Relaxed structures from a DFT study of an ordered monolayer of the aminosilane C15H35NOSi (O-H* + R-SiMe2(NMe2) → O-SiMe2R* + HNMe2, R = 11-hydroxyundecyl) on α-quartz SiO2(0001) with 9.7 geminal silanols per nm²

They can include metastable forms, forms that only their symmetry keeps from distorting, and reference structures, such as a clean host or a free molecule. Many lattices were held, and may come from another functional. Learned potentials proposed many of the starting structures, and made any amorphous part.

A slab (26 C, 72 H, 50 O and 22 Si atoms), relaxed in rev-vdW-DF2 with the first 32 atoms held:
170
Lattice="1.8398 -9.5597 0 8.2789 1.5933 0 0 0 48" pbc="T T F"
H 1.844 -8.857 1.009
O 2.138 -7.931 1
H 5.523 -5.67 1.009
O 5.818 -4.745 1
H 0.924 -4.077 1.009
O 1.219 -3.152 1
H 4.603 -0.89 1.009
O 4.898 0.035 1
H 3.874 -7.961 1.192
H 7.554 -4.774 1.192
H 2.955 -3.181 1.192
H 6.634 0.006 1.192
O 4.781 -7.693 1.441
O 8.461 -4.506 1.441
O 3.861 -2.913 1.441
O 7.541 0.274 1.441
Si 5.946 -8.591 2.098
Si 1.347 -6.998 2.098
Si 5.026 -3.811 2.098
Si 0.427 -2.218 2.098
O 6.917 -7.453 2.697
O 2.318 -5.86 2.697
O 5.997 -2.673 2.697
O 1.398 -1.08 2.697
O 9.25 -6.429 3.291
O 4.65 -4.835 3.291
O 8.33 -1.649 3.291
O 3.73 -0.056 3.291
Si 7.984 -7.227 3.89
Si 3.385 -5.634 3.89
Si 7.064 -2.447 3.89
Si 2.465 -0.854 3.89
O 3.88 -7.056 4.501
O 7.563 -3.876 4.476
O 2.961 -2.276 4.501
O 6.613 0.897 4.492
O 7.315 -6.385 5.128
O 2.701 -4.818 5.118
O 6.352 -1.649 5.107
O 1.753 -0.016 5.1
Si 3.573 -8.078 5.735
Si 7.273 -4.871 5.732
Si 2.64 -3.312 5.717
Si 6.28 -0.144 5.701
O 1.134 -3.113 6.301
O 4.789 0.04 6.314
O 2.13 -7.794 6.43
O 5.821 -4.599 6.417
O 4.698 -7.872 6.898
O 8.4 -4.593 6.88
O 3.727 -3.091 6.911
O 7.373 0.067 6.886
Si 5.984 -8.64 7.524
Si 0.435 -2.223 7.47
Si 1.411 -6.881 7.579
Si 5.068 -3.724 7.577
O 1.477 -1.069 7.935
O 7.108 -7.594 8.044
O 2.438 -5.786 8.213
O 6.027 -2.545 8.162
O 9.207 -6.189 8.841
O 8.369 -1.529 8.785
O 3.728 -0.011 8.798
O 4.712 -4.67 8.855
Si 8.018 -7.177 9.33
Si 2.423 -0.876 9.25
Si 3.53 -5.633 9.423
Si 7.083 -2.335 9.399
O 4.325 -7.009 9.84
O 3.017 -2.25 9.882
O 7.036 1.181 10.033
H 3.88 -7.869 10.083
H 7.218 -4.571 10.133
O 7.661 -3.691 10.06
H 2.501 -3.013 10.212
H 6.697 0.252 10.182
H 6.053 -6.629 10.262
H 0.562 -0.115 10.271
O 1.546 0.036 10.322
O 7.011 -6.382 10.372
O 6.426 -1.332 10.532
O 2.862 -4.977 10.773
H 1.877 -7.889 11.36
H 3.515 -0.939 11.729
H 8.776 -5.281 11.855
H 5.044 -3.69 11.896
H 4.435 0.587 11.915
C 1.522 -7.174 12.112
Si 5.918 -1.396 12.157
Si 2.657 -5.718 12.294
C 4.32 -0.447 12.285
H 6.743 -3.711 12.448
H 5.189 -5.829 12.59
C 5.771 -3.206 12.567
H 8.584 -8.104 12.652
H 4.409 -7.416 12.774
H 8.202 -0.773 12.776
C 4.299 -6.339 12.985
H 1.495 -7.706 13.074
H 2.255 -2.496 13.089
H 9.047 -2.841 13.207
C 7.22 -0.587 13.251
H 4.005 -0.388 13.338
C 1.819 -4.572 13.522
H 5.439 -3.354 13.605
C 7.071 0.916 13.557
H 8.068 1.33 13.801
H 7.574 -6.318 13.948
C 2.432 -3.222 13.905
H 3.527 -3.306 13.998
H 4.306 -6.215 14.082
H 7.241 -1.16 14.199
H 1.758 -5.216 14.428
H 1.87 -0.629 14.501
H 5.115 0.865 14.526
C 7.965 -8.292 14.714
C 7.865 -6.778 14.912
H 6.687 -4.376 15.034
H 8.871 -6.376 15.147
H 0.779 -2.835 15.245
C 1.871 -2.664 15.218
C 2.134 -1.173 15.43
H 3.215 -0.993 15.59
H 6.482 0.785 15.644
H 3.009 -8.18 15.717
H 5.871 -6.68 15.748
C 6.884 -6.302 15.984
H 5.56 -2.264 16.013
C 6.857 -4.772 16.053
H 2.286 -3.246 16.063
H 7.861 -4.405 16.348
H 0.262 -0.866 16.444
C 1.324 -0.589 16.587
C 3.26 -8.628 16.7
H 4.804 -4.534 16.708
H 2.035 -6.15 16.783
H 4.302 -8.323 16.916
H 7.144 -6.725 16.972
C 5.813 -4.179 16.999
C 5.832 -2.647 17.017
H 6.866 -2.296 17.202
H 4.685 -0.064 17.155
H 1.619 -1.064 17.541
H 9.577 -6.835 17.585
C 2.325 -8.052 17.763
C 2.302 -6.525 17.792
H 0.928 -4.099 17.755
H 3.856 -2.326 17.851
H 3.32 -6.142 17.997
H 5.986 -4.563 18.024
C 4.901 -2.028 18.061
C 5 -0.501 18.119
H 6.053 -0.2 18.272
H 8.595 -4.788 18.636
H 2.615 -8.441 18.76
C 1.32 -5.949 18.814
C 1.24 -4.423 18.764
H 2.24 -3.985 18.938
H 5.143 -2.453 19.056
H 3.086 -0.175 19.078
O 6.152 -8.03 19.196
C 4.148 0.097 19.224
H 7.531 -2.647 19.593
O 8.563 -0.816 19.63
H 5.505 -7.633 19.806
H 1.616 -6.277 19.829
C 8.549 -2.25 19.776
H 7.887 -0.432 20.217
H 4.466 -0.305 20.209
H 8.848 -2.538 20.803

A slab (26 C, 76 H, 62 O and 27 Si atoms), relaxed in rev-vdW-DF2 with the first 40 atoms held:
191
Lattice="6.4392 -11.153 0 8.2789 1.5933 0 0 0 48" pbc="T T F"
H 6.443 -10.45 1.009
O 6.738 -9.525 1
H 10.122 -7.263 1.009
O 10.417 -6.338 1
H 5.523 -5.67 1.009
O 5.818 -4.745 1
H 9.203 -2.483 1.009
O 9.497 -1.558 1
H 4.603 -0.89 1.009
O 4.898 0.035 1
H 8.474 -9.554 1.192
H 12.153 -6.367 1.192
H 7.554 -4.774 1.192
H 2.955 -3.181 1.192
H 6.634 0.006 1.192
O 9.381 -9.286 1.441
O 4.781 -7.693 1.441
O 8.461 -4.506 1.441
O 3.861 -2.913 1.441
O 7.541 0.274 1.441
Si 10.546 -10.185 2.098
Si 5.946 -8.591 2.098
Si 9.626 -5.405 2.098
Si 5.026 -3.812 2.098
Si 8.706 -0.625 2.098
O 11.517 -9.046 2.697
O 6.917 -7.453 2.697
O 10.597 -4.266 2.697
O 5.997 -2.673 2.697
O 1.398 -1.08 2.697
O 5.57 -9.615 3.291
O 9.25 -6.429 3.291
O 4.65 -4.835 3.291
O 8.33 -1.649 3.291
O 3.73 -0.056 3.291
Si 12.584 -8.82 3.89
Si 7.984 -7.227 3.89
Si 3.385 -5.634 3.89
Si 7.064 -2.447 3.89
Si 2.465 -0.854 3.89
O 8.475 -8.648 4.504
O 12.171 -5.47 4.469
O 7.529 -3.884 4.488
O 2.966 -2.272 4.51
O 6.621 0.898 4.49
O 11.921 -7.995 5.127
O 7.281 -6.404 5.117
O 10.984 -3.221 5.117
O 6.375 -1.638 5.119
O 1.759 -0.018 5.108
Si 8.181 -9.671 5.739
Si 11.874 -6.481 5.71
Si 7.231 -4.896 5.729
Si 2.655 -3.31 5.728
Si 6.315 -0.132 5.714
O 10.389 -6.261 6.336
O 9.439 -1.507 6.333
O 6.739 -9.397 6.447
O 5.782 -4.663 6.435
O 4.835 0.049 6.357
O 9.32 -9.453 6.883
O 4.703 -7.799 6.875
O 8.369 -4.649 6.868
O 3.744 -3.09 6.923
O 7.425 0.102 6.885
Si 10.609 -10.192 7.534
Si 9.703 -5.332 7.484
Si 8.752 -0.599 7.497
Si 6.012 -8.461 7.573
Si 5.054 -3.775 7.601
O 11.729 -9.123 8.033
O 10.758 -4.213 7.995
O 1.533 -1.078 8.009
O 7.035 -7.333 8.154
O 6.083 -2.644 8.157
O 9.322 -6.202 8.805
O 8.361 -1.498 8.799
O 3.749 0.076 8.836
O 5.551 -9.327 8.873
O 4.64 -4.66 8.909
Si 12.628 -8.726 9.333
Si 2.453 -0.787 9.332
Si 8.127 -7.16 9.36
Si 3.353 -5.56 9.362
Si 7.095 -2.333 9.395
O 8.923 -8.515 9.8
O 7.036 1.211 10.031
H 8.472 -9.374 10.057
O 12.237 -5.266 10.104
O 7.805 -3.634 10.096
O 3.031 -2.062 10.126
H 10.658 -8.171 10.249
H 11.828 -6.158 10.217
H 7.404 -4.523 10.238
H 2.638 -2.972 10.214
H 6.674 0.295 10.167
H 0.579 0.036 10.296
O 1.556 0.213 10.314
O 11.62 -7.943 10.383
H 9.718 -3.286 10.357
O 10.679 -3.056 10.375
O 6.346 -1.387 10.496
O 7.435 -6.425 10.65
H 4.731 -3.523 11.823
H 3.751 -0.104 11.852
H 11.584 -10.134 11.968
Si 5.904 -1.351 12.138
Si 7.654 -6.565 12.33
H 9.618 -5.029 12.349
C 4.721 0.073 12.341
H 8.203 -9.031 12.386
H 5.186 -8.541 12.43
H 9.684 -8.036 12.476
H 5.238 -6.062 12.606
H 8.129 -4.118 12.706
C 5.13 -2.973 12.695
C 8.628 -8.096 12.782
H 8.276 -1.723 12.816
C 8.647 -5.073 12.874
H 7.87 0.013 12.857
H 5.916 -3.61 13.142
C 7.487 -0.998 13.079
C 5.979 -6.653 13.172
H 3.163 -2.227 13.225
C 5.452 -8.08 13.401
H 4.529 0.204 13.417
H 11.707 -8.408 13.633
H 3.234 -4.766 13.561
C 4.002 -2.749 13.723
H 6.246 -8.716 13.836
H 8.603 -8.165 13.882
H 11.695 -5.94 13.91
H 8.857 -5.158 13.953
H 6.092 -6.147 14.153
H 7.316 -1.068 14.167
C 12.522 -6.542 14.336
C 3.483 -4.039 14.359
H 4.347 -2.074 14.532
H 9.932 -9.709 14.633
C 12.033 -7.967 14.593
H 9.699 -1.878 14.593
H 12.879 -8.593 14.941
H 4.292 -4.504 14.956
C 2.247 -3.825 15.235
H 4.511 -7.652 15.297
H 10.121 -7.291 15.335
H 10.323 -4.379 15.342
H 1.549 0.194 15.309
H 7.999 -3.391 15.442
C 10.886 -8.047 15.603
C 10.224 -9.424 15.658
H 7.693 0.528 15.866
H 10.954 -10.187 15.987
C 10.092 -3.502 15.977
H 2.436 -3.01 15.959
H 8.298 -8.649 16.261
H 8.521 -5.711 16.329
H 6.154 -4.818 16.346
C 8.217 -10.803 16.382
C 8.61 -3.549 16.352
C 8.975 -9.483 16.537
H 11.25 -7.769 16.61
H 2.436 -0.493 16.672
H 6.287 -9.997 16.916
H 10.702 -3.622 16.89
C 7.972 0.591 16.934
C 8.214 -4.879 16.996
H 8.354 -2.716 17.032
H 6.621 -7.157 17.127
H 8.608 -0.288 17.143
C 6.918 -10.867 17.184
H 4.272 -6.275 17.182
C 6.718 -5.003 17.281
O 6.01 -0.703 17.379
H 12.512 -9.765 17.605
H 9.24 -9.314 17.599
C 6.32 -6.369 17.845
C 6.71 0.496 17.771
H 13.004 -7.041 17.922
H 8.777 -5.017 17.94
H 5.214 -0.794 17.933
H 6.41 -4.204 17.983
C 4.821 -6.48 18.12
H 10.797 -6.136 18.07
H 7.141 -10.762 18.263
C 12.682 -6.257 18.638
H 6.89 -6.567 18.773
H 4.505 -5.709 18.847
H 6.965 0.461 18.848
O 11.273 -6.356 18.894
H 4.89 -8.068 19.602

A slab (26 C, 76 H, 62 O and 27 Si atoms), relaxed in rev-vdW-DF2 with the first 40 atoms held:
191
Lattice="6.4392 -11.153 0 8.2789 1.5933 0 0 0 48" pbc="T T F"
H 6.443 -10.45 1.009
O 6.738 -9.525 1
H 10.122 -7.263 1.009
O 10.417 -6.338 1
H 5.523 -5.67 1.009
O 5.818 -4.745 1
H 9.203 -2.483 1.009
O 9.497 -1.558 1
H 4.603 -0.89 1.009
O 4.898 0.035 1
H 8.474 -9.554 1.192
H 12.153 -6.367 1.192
H 7.554 -4.774 1.192
H 2.955 -3.181 1.192
H 6.634 0.006 1.192
O 9.381 -9.286 1.441
O 4.781 -7.693 1.441
O 8.461 -4.506 1.441
O 3.861 -2.913 1.441
O 7.541 0.274 1.441
Si 10.546 -10.185 2.098
Si 5.946 -8.591 2.098
Si 9.626 -5.405 2.098
Si 5.026 -3.812 2.098
Si 8.706 -0.625 2.098
O 11.517 -9.046 2.697
O 6.917 -7.453 2.697
O 10.597 -4.266 2.697
O 5.997 -2.673 2.697
O 1.398 -1.08 2.697
O 5.57 -9.615 3.291
O 9.25 -6.429 3.291
O 4.65 -4.835 3.291
O 8.33 -1.649 3.291
O 3.73 -0.056 3.291
Si 12.584 -8.82 3.89
Si 7.984 -7.227 3.89
Si 3.385 -5.634 3.89
Si 7.064 -2.447 3.89
Si 2.465 -0.854 3.89
O 8.464 -8.652 4.502
O 12.166 -5.463 4.5
O 7.548 -3.877 4.487
O 2.97 -2.281 4.479
O 6.581 0.884 4.481
O 11.927 -7.997 5.128
O 7.288 -6.391 5.118
O 10.994 -3.214 5.123
O 6.367 -1.639 5.122
O 1.77 -0.036 5.108
Si 8.169 -9.69 5.724
Si 11.892 -6.492 5.732
Si 7.268 -4.883 5.736
Si 2.68 -3.295 5.719
Si 6.297 -0.13 5.723
O 6.689 -9.495 6.371
O 10.413 -6.306 6.382
O 9.474 -1.482 6.351
O 4.836 0.048 6.423
O 5.85 -4.605 6.483
O 7.442 0.142 6.846
O 9.287 -9.453 6.882
O 4.736 -7.844 6.896
O 8.43 -4.649 6.854
O 3.8 -3.033 6.873
Si 6.027 -8.59 7.549
Si 9.726 -5.359 7.511
Si 8.783 -0.518 7.47
Si 10.565 -10.181 7.568
Si 5.102 -3.671 7.603
O 1.56 -0.977 7.943
O 10.822 -4.279 8.02
O 11.643 -9.069 8.065
O 7.159 -7.561 8.095
O 6.111 -2.532 8.194
O 5.572 -9.457 8.848
O 9.288 -6.218 8.83
O 8.389 -1.352 8.813
O 4.653 -4.564 8.889
O 3.675 0.181 8.918
Si 2.427 -0.802 9.337
Si 12.571 -8.727 9.356
Si 7.994 -7.035 9.387
Si 3.424 -5.523 9.351
Si 7.196 -2.291 9.397
O 7.985 -3.636 9.892
O 3.173 -2.14 9.875
O 4.247 -6.767 10.031
H 6.013 -6.227 10.149
H 7.504 -4.499 10.071
O 6.837 1.17 10.121
H 12.133 -6.065 10.239
O 6.983 -6.019 10.217
H 2.689 -2.948 10.168
H 10.705 -7.871 10.331
H 9.734 -3.355 10.283
H 0.471 -0.212 10.298
H 6.458 0.284 10.34
O 8.623 -8.12 10.424
O 11.684 -7.759 10.365
O 10.703 -3.164 10.411
O 1.44 -0.145 10.462
O 6.52 -1.537 10.692
H 5.833 -7.921 11.838
H 4.384 -3.423 11.777
H 6.18 -9.674 11.859
H 5.804 -4.506 11.874
H 10.299 -9.757 11.988
H 10.47 -5.951 12.034
Si 8.28 -8.341 12.085
C 6.46 -8.703 12.293
C 5.32 -3.623 12.319
Si 6.41 -2.106 12.303
H 8.561 -3.374 12.427
C 9.409 -9.723 12.638
H 2.468 0.455 12.569
H 8.097 -5.935 12.744
H 8.835 -1.642 12.746
H 4.643 -0.526 12.769
H 6.934 0.848 12.787
C 8.142 -2.484 12.919
C 8.734 -6.787 13.047
C 10.221 -6.398 13.015
H 10.855 -7.303 13.098
H 4.23 -6.442 13.196
C 5.568 -0.774 13.318
H 6.209 -8.729 13.365
H 5.058 -3.878 13.358
H 9.761 -9.567 13.669
C 6.353 0.503 13.664
H 12.085 -9.827 13.885
H 10.12 -4.455 13.98
H 8.115 -2.681 14.004
H 6.696 -10.786 14.148
H 8.442 -7.016 14.093
C 10.635 -5.424 14.121
C 12.146 -5.207 14.179
H 12.636 -6.186 14.346
H 5.221 -1.261 14.253
H 6.28 -5.444 14.45
H 8.015 -0.465 14.684
C 7.302 0.36 14.859
C 14.522 -9.504 15.106
H 10.288 -5.821 15.094
H 3.883 -4.829 15.075
H 8.294 -9.455 15.271
C 4.311 -5.833 15.275
H 13.82 -8.693 15.387
C 5.828 -5.738 15.415
H 6.226 -6.745 15.648
H 8.212 -4.184 15.725
H 1.639 -0.821 15.823
H 6.722 0.081 15.76
H 10.386 -8.297 15.99
C 0.924 -0.036 16.14
H 3.889 -6.158 16.242
C 8.105 -9.857 16.283
H 5.865 -3.767 16.336
C 6.285 -4.779 16.514
H 8.215 -5.725 16.584
C 7.806 -4.697 16.617
H 3.636 0.441 16.553
H 7.45 -9.116 16.781
H 12.473 -6.972 16.788
C 9.437 -9.94 17.028
C 10.176 -8.603 17.035
H 0.525 -0.359 17.121
H 10.148 -3.086 17.157
H 12.172 -9.364 17.425
H 9.504 -7.826 17.45
H 10.28 -4.825 17.436
H 5.884 -5.136 17.479
C 11.482 -8.6 17.832
C 12.152 -7.227 17.815
C 8.328 -4.02 17.885
C 9.855 -3.896 17.853
H 7.866 -3.022 18.009
H 9.265 -10.276 18.068
H 11.403 -6.467 18.107
H 5.87 -9.384 18.466
H 3.934 -4.536 18.532
O 5.645 -7.377 18.714
C 5.066 -8.685 18.754
H 8.016 -4.621 18.76
H 11.269 -8.897 18.876
H 4.944 -6.726 18.948
O 3.657 -5.233 19.156
C 10.491 -3.657 19.214
H 10.122 -2.719 19.669
H 13.039 -7.354 19.788
H 10.244 -4.481 19.903

A slab (26 C, 76 H, 62 O and 27 Si atoms), relaxed in rev-vdW-DF2 with the first 40 atoms held:
191
Lattice="6.4392 -11.153 0 8.2789 1.5933 0 0 0 48" pbc="T T F"
H 6.443 -10.45 1.009
O 6.738 -9.525 1
H 10.122 -7.263 1.009
O 10.417 -6.338 1
H 5.523 -5.67 1.009
O 5.818 -4.745 1
H 9.203 -2.483 1.009
O 9.497 -1.558 1
H 4.603 -0.89 1.009
O 4.898 0.035 1
H 8.474 -9.554 1.192
H 12.153 -6.367 1.192
H 7.554 -4.774 1.192
H 2.955 -3.181 1.192
H 6.634 0.006 1.192
O 9.381 -9.286 1.441
O 4.781 -7.693 1.441
O 8.461 -4.506 1.441
O 3.861 -2.913 1.441
O 7.541 0.274 1.441
Si 10.546 -10.185 2.098
Si 5.946 -8.591 2.098
Si 9.626 -5.405 2.098
Si 5.026 -3.812 2.098
Si 8.706 -0.625 2.098
O 11.517 -9.046 2.697
O 6.917 -7.453 2.697
O 10.597 -4.266 2.697
O 5.997 -2.673 2.697
O 1.398 -1.08 2.697
O 5.57 -9.615 3.291
O 9.25 -6.429 3.291
O 4.65 -4.835 3.291
O 8.33 -1.649 3.291
O 3.73 -0.056 3.291
Si 12.584 -8.82 3.89
Si 7.984 -7.227 3.89
Si 3.385 -5.634 3.89
Si 7.064 -2.447 3.89
Si 2.465 -0.854 3.89
O 8.472 -8.655 4.489
O 12.162 -5.467 4.483
O 7.497 -3.9 4.472
O 2.95 -2.28 4.494
O 6.646 0.915 4.513
O 11.903 -7.994 5.117
O 7.279 -6.422 5.118
O 10.968 -3.217 5.104
O 6.417 -1.622 5.132
O 1.775 -0.019 5.121
Si 8.198 -9.663 5.739
Si 11.871 -6.485 5.721
Si 7.204 -4.913 5.713
Si 2.656 -3.311 5.721
Si 6.382 -0.119 5.745
O 10.389 -6.265 6.362
O 5.743 -4.734 6.407
O 9.463 -1.508 6.375
O 4.905 0.056 6.404
O 6.778 -9.393 6.485
O 8.344 -4.638 6.838
O 9.367 -9.433 6.851
O 4.722 -7.828 6.865
O 3.776 -3.066 6.875
O 7.505 0.121 6.912
Si 10.654 -10.143 7.526
Si 9.686 -5.291 7.465
Si 6.025 -8.456 7.599
Si 5.045 -3.808 7.56
Si 8.8 -0.621 7.566
O 10.727 -4.133 7.917
O 11.76 -9.071 8.035
O 6.134 -2.713 8.067
O 1.637 -1.185 8.146
O 7.035 -7.309 8.169
O 9.286 -6.1 8.823
O 8.352 -1.517 8.848
O 3.767 0.164 8.85
O 5.591 -9.347 8.895
O 4.584 -4.608 8.901
Si 3.344 -5.608 9.296
Si 12.646 -8.719 9.362
Si 8.107 -7.073 9.385
Si 7.06 -2.359 9.356
Si 2.492 -0.668 9.431
O 4.094 -6.973 9.742
O 8.928 -8.413 9.837
H 8.458 -9.261 10.081
H 11.91 -6.158 10.13
O 7.039 1.202 10.054
H 6.965 -11.024 10.234
O 7.736 -3.609 10.158
H 6.649 0.304 10.244
O 7.937 -10.823 10.301
H 10.674 -8.14 10.282
H 7.352 -4.502 10.33
H 9.687 -3.456 10.316
H 5.197 -1.462 10.293
O 6.178 -1.358 10.336
O 11.643 -7.962 10.428
O 3.165 -1.763 10.431
O 10.659 -3.418 10.474
O 7.385 -6.35 10.669
H 5.221 -3.133 12.01
H 9.212 -1.958 12.004
H 8.784 -0.222 12.013
H 5.125 -8.2 12.097
H 3.944 -4.38 12.121
Si 2.974 -2.092 12.098
H 5.133 0.285 12.185
H 7.907 -9.134 12.341
Si 7.147 -6.752 12.311
H 4.649 -6.499 12.302
C 9.473 -0.978 12.427
H 9.308 -8.039 12.504
C 4.257 -3.392 12.479
C 5.376 -7.261 12.617
H 9.663 -4.869 12.719
C 8.253 -8.186 12.78
H 7.219 -4.331 12.938
H 2.714 0.271 12.851
C 3.37 -0.57 13.135
C 4.839 -0.123 13.169
H 5.495 -0.998 13.339
H 13.5 -9.676 13.384
C 7.618 -5.27 13.366
H 9.293 -1.013 13.514
H 4.429 -3.445 13.564
H 5.245 -7.428 13.701
C 9.123 -5.128 13.651
H 8.206 -8.292 13.876
H 11.058 -9.285 14.005
H 9.54 -6.098 13.983
H 3.195 -5.456 14.057
H 3.057 -0.853 14.163
C 5.151 0.925 14.241
H 7.079 -5.408 14.326
H 9.034 -3.1 14.387
C 6.649 1.196 14.374
H 7.14 -10.174 14.585
C 9.434 -4.077 14.718
H 7.16 0.255 14.66
C 10.928 -3.945 15.014
H 12.984 -7.908 15.051
H 4.751 0.581 15.215
H 5.064 -4.336 15.268
C 13.434 -8.864 15.384
H 2.638 -3.41 15.366
H 11.304 -4.866 15.496
C 6.66 -10.267 15.577
H 9.026 -8.918 15.642
H 8.884 -4.325 15.647
H 6.586 -8.135 15.928
C 2.988 -4.327 15.882
H 6.801 -2.613 15.921
H 0.661 -0.018 16.039
H 10.762 -7.16 16.241
C 4.478 -4.186 16.196
H 4.406 -2.023 16.156
H 12.961 -9.099 16.359
C 7.011 -9.036 16.415
C 8.514 -8.84 16.619
H 8.387 -6.68 16.697
H 8.606 -0.909 16.662
C 4.834 -2.823 16.793
H 10.696 -2.771 16.83
H 4.786 -4.996 16.882
C 6.338 -2.598 16.928
H 6.205 -0.445 17.108
H 8.918 -9.673 17.226
C 8.879 -7.499 17.259
C 10.39 -7.253 17.278
H 6.512 -9.103 17.404
H 6.793 -3.443 17.483
C 6.699 -1.288 17.63
H 10.9 -8.134 17.716
H 10.258 -5.123 17.672
C 8.208 -1.044 17.684
H 4.342 -2.711 17.778
O 12.186 -5.692 17.934
H 12.703 -6.497 18.125
C 10.789 -6.009 18.058
H 8.718 -1.932 18.101
H 8.061 1.066 18.149
H 8.47 -7.448 18.286
O 1.736 -1.253 18.419
C 8.589 0.164 18.518
H 6.28 -1.302 18.655
H 2.007 -0.536 19.02
H 10.511 -6.122 19.126
H 8.289 0.006 19.573
